Relaxed surfaces of YNi2Ge2 (I4/mmm)

Miller indices refer to the conventional cell with roughly a = 4.0 Å, c = 9.7 Å. A slab's termination, or an adsorbate's site, needn't be the most stable one. Unless it was free, the lattice is the bulk crystal's, which may come from another functional.

A (112) slab with CO added as an adsorbate (1 C, 6 Ge, 6 Ni, 1 O and 3 Y atoms), relaxed in RPBE with the first 9 atoms held:
17
Lattice="5.7302 0 0 0 5.8179 0 0 0 21.6092" pbc="T T F"
Ge 3.155 0 6.18
Ni 1.477 1.289 7.23
Y 4.271 2.909 7.211
Ni 1.477 4.529 7.23
Ge 5.259 0 7.629
Ge 1.655 2.909 8.889
Y 2.777 0 9.555
Ni 5.642 1.426 9.555
Ni 5.642 4.392 9.555
Ge 3.881 2.909 10.15
Ge 0.214 0 11.515
Y 1.346 2.909 11.974
Ni 4.204 1.612 12.133
Ni 4.204 4.206 12.133
Ge 2.515 0 12.672
C 4.664 2.909 13.449
O 4.975 2.909 14.601

A (112) slab (6 Ge, 6 Ni and 3 Y atoms), relaxed in RPBE with the first 9 atoms held:
15
Lattice="5.7302 0 0 0 5.8179 0 0 0 21.6092" pbc="T T F"
Ge 3.155 0 6.18
Ni 1.477 1.289 7.23
Y 4.271 2.909 7.211
Ni 1.477 4.529 7.23
Ge 5.259 0 7.629
Ge 1.655 2.909 8.889
Y 2.777 0 9.555
Ni 5.642 1.426 9.555
Ni 5.642 4.392 9.555
Ge 3.895 2.909 10.217
Ge 0.307 0.001 11.483
Ni 4.09 1.29 11.871
Y 1.294 2.91 11.899
Ni 4.09 4.529 11.869
Ge 2.415 0.001 12.912
